Relaxed point defects in Cd5Se4S (I-4)

Each is one defect in a periodic cell, named by the atoms that it adds and removes. Nearby atoms may have rearranged, and its site needn't be the most stable one. Unless it was free, the lattice is the bulk crystal's, which may come from another functional.

Se in place of one Cd atom (Cd49S10Se41, charge +2), relaxed in r2SCAN:
100
Lattice="-9.6152 -9.6152 -6.0816 -14.4227 4.8076 -3.0408 9.6152 0 -12.1632" pbc="T T T"
S -0.007 -9.59 -18.227
Se -3.826 -7.675 -18.229
Se -7.665 -5.775 -18.243
Se -11.565 -3.857 -18.231
S -9.605 0.005 -18.23
Cd 1.013 -7.753 -16.822
Cd -10.491 -1.909 -16.843
Cd -12.542 -5.77 -16.656
Cd -3.006 -5.686 -16.717
Cd -6.709 -3.869 -16.671
Cd -16.332 -3.935 -16.597
Se -10.582 -6.769 -15.196
Se -0.954 -6.695 -15.162
S -14.424 -4.823 -15.203
S -4.831 -4.818 -15.2
Se -8.675 -2.852 -15.186
Se -12.536 -0.951 -15.237
Se -2.851 -0.952 -15.191
Se -6.737 0.959 -15.191
Se 0.946 -2.93 -15.147
Cd -3.93 -2.905 -13.815
Cd -5.777 -6.697 -13.742
Cd -19.239 -4.819 -13.671
Cd -9.622 -4.825 -13.68
Se 0.001 -4.817 -13.675
Cd -13.554 -3.004 -13.682
Cd 5.781 -2.926 -13.739
Cd -5.73 2.933 -13.743
Cd -7.716 -0.934 -13.617
Cd 1.908 -0.875 -13.551
Cd -11.472 1.008 -13.576
Cd -1.873 0.967 -13.624
Se -3.859 -7.667 -12.169
Se -17.283 -5.767 -12.161
Se -7.682 -5.778 -12.158
Se -1.891 -3.855 -12.202
Se -11.563 -3.82 -12.176
Se -5.745 -1.967 -12.154
Se 3.86 -1.955 -12.168
S -9.62 -0.008 -12.182
S -0.006 0.005 -12.16
Se -3.848 1.94 -12.161
Se -7.661 3.857 -12.165
Se -15.388 -1.935 -12.135
Cd -8.691 -7.751 -10.7
Cd -10.552 -1.868 -10.687
Cd -8.691 1.879 -10.702
Cd 0.935 1.888 -10.691
Cd -12.558 -5.737 -10.6
Cd -16.305 -3.889 -10.563
Cd -6.693 -3.891 -10.584
Cd -0.877 -1.813 -10.636
Cd -14.422 -0.003 -10.588
Cd -4.811 0.005 -10.636
Cd 4.804 0.003 -10.631
Cd -2.946 -5.818 -10.541
Se -6.755 -8.644 -9.122
Se -10.592 -6.748 -9.141
S -14.423 -4.822 -9.117
S -4.789 -4.798 -9.135
Se -18.268 -2.854 -9.116
Se -8.648 -2.858 -9.129
Se 0.964 -2.882 -9.097
Se -12.469 -0.968 -9.099
Se -2.871 -0.995 -9.126
Se 2.854 0.945 -9.123
Se -6.762 0.962 -9.13
Se -10.573 2.853 -9.116
Cd -15.352 -6.69 -7.651
Cd -5.722 -6.689 -7.676
Cd -13.506 -2.936 -7.665
Cd -11.483 -8.673 -7.56
Cd -19.218 -4.808 -7.605
Cd -9.618 -4.812 -7.642
Cd -3.885 -2.939 -7.629
Cd -7.745 -0.928 -7.553
Cd -5.748 2.91 -7.647
Cd -17.338 -0.938 -7.54
Cd 1.882 -0.934 -7.517
Cd -11.482 0.932 -7.525
Cd -1.872 0.914 -7.54
Se -7.675 -5.769 -6.102
Se -11.55 -3.85 -6.093
Se -1.952 -3.837 -6.063
Se -15.381 -1.951 -6.067
Se -5.796 -1.942 -6.055
S -9.602 -0.015 -6.052
S -0.002 -0.01 -6.08
Se -3.841 1.937 -6.089
Se -13.444 1.952 -6.072
Cd -10.624 -1.861 -4.659
Cd -0.917 -1.876 -4.607
Cd -14.417 0.009 -4.57
Cd -4.792 0.007 -4.554
Cd -8.686 1.891 -4.613
Cd -6.617 -3.936 -4.549
Cd -12.55 3.891 -4.501
Se -2.854 -0.959 -3.037
Se -6.761 0.943 -3.036
Se -10.58 2.878 -3.044

One Cd vacancy (Cd49S10Se40, charge -2), relaxed in r2SCAN:
99
Lattice="-9.6152 -9.6152 -6.0816 -14.4227 4.8076 -3.0408 9.6152 0 -12.1632" pbc="T T T"
Se -7.671 -5.774 -18.253
Se -11.561 -3.816 -18.266
Se -3.825 -7.642 -18.232
Cd -16.231 -3.751 -16.761
Cd 0.825 -7.683 -16.709
Cd -12.551 -5.705 -16.695
Cd -6.666 -3.877 -16.666
Cd -10.661 -1.81 -16.721
Cd -4.799 -0.015 -16.719
Cd -2.81 -5.777 -16.58
Se -12.652 -0.845 -15.369
Se -10.579 -6.747 -15.228
S -14.418 -4.781 -15.224
S -4.787 -4.802 -15.222
Se -8.667 -2.851 -15.244
Se -2.86 -0.989 -15.222
Se -6.759 0.973 -15.221
Se -0.851 -6.565 -15.075
Se 0.856 -3.049 -15.072
Cd -13.435 -2.806 -13.868
Cd -5.699 -6.677 -13.754
Cd -19.216 -4.793 -13.716
Cd -9.612 -4.792 -13.705
Cd -3.764 -2.993 -13.677
Cd 5.7 -2.936 -13.748
Cd 1.813 -1.053 -13.715
Cd -11.537 0.83 -13.728
Cd -5.747 2.943 -13.746
Cd -7.745 -0.939 -13.647
Cd -1.874 0.898 -13.645
Se -1.77 -3.955 -12.33
Se -3.816 -7.666 -12.175
Se -17.284 -5.779 -12.176
Se -7.663 -5.77 -12.184
Se -11.578 -3.825 -12.206
Se -5.755 -1.95 -12.201
Se -15.385 -1.948 -12.218
Se 3.821 -1.939 -12.169
S -9.624 0.008 -12.191
S -0.002 -0.023 -12.18
Se -3.837 1.947 -12.179
Se -7.66 3.871 -12.156
Cd -0.987 -1.996 -10.827
Cd -8.682 -7.734 -10.716
Cd -2.881 -5.628 -10.685
Cd -10.545 -1.875 -10.728
Cd -14.421 0 -10.71
Cd -4.805 -0.009 -10.663
Cd 4.814 -0.006 -10.666
Cd 0.925 1.846 -10.729
Cd -8.688 1.885 -10.728
Cd -12.543 -5.727 -10.618
Cd -16.28 -3.854 -10.628
Cd -6.667 -3.865 -10.605
Se 0.962 -2.859 -9.176
Se -2.845 -0.985 -9.162
Se -6.747 -8.65 -9.137
Se -10.58 -6.742 -9.136
S -14.422 -4.81 -9.139
S -4.794 -4.814 -9.15
Se -18.257 -2.868 -9.146
Se -8.651 -2.867 -9.139
Se -12.487 -0.967 -9.147
Se -6.753 0.969 -9.138
Se 2.867 0.972 -9.134
Se -10.592 2.859 -9.135
Cd -15.347 -6.692 -7.662
Cd -5.746 -6.665 -7.663
Cd -13.472 -2.941 -7.657
Cd -3.884 -2.931 -7.68
Cd -5.729 2.963 -7.697
Cd -19.241 -4.795 -7.601
Cd -9.608 -4.803 -7.575
Cd 1.865 -0.951 -7.592
Cd -17.381 -0.922 -7.553
Cd -11.488 0.914 -7.552
Cd -1.878 0.923 -7.585
Cd -11.494 -8.675 -7.544
Cd -7.735 -0.936 -7.549
S -9.612 -9.6 -6.081
Se -7.662 -5.779 -6.072
Se -1.939 -3.85 -6.108
Se -11.559 -3.836 -6.071
Se -5.784 -1.973 -6.077
Se -15.395 -1.942 -6.105
S -9.619 -0.02 -6.082
S 0 -0.001 -6.102
Se -13.459 1.943 -6.091
Se -3.843 1.939 -6.105
Cd -0.938 -1.881 -4.636
Cd -4.823 -0.008 -4.575
Cd -8.676 1.86 -4.626
Cd -10.438 -1.931 -4.541
Cd -12.549 3.885 -4.504
Cd -6.802 -3.832 -4.419
S -4.827 -4.808 -3.058
Se -2.864 -0.965 -3.05
Se -6.759 0.943 -3.031
Se -10.579 2.859 -3.049
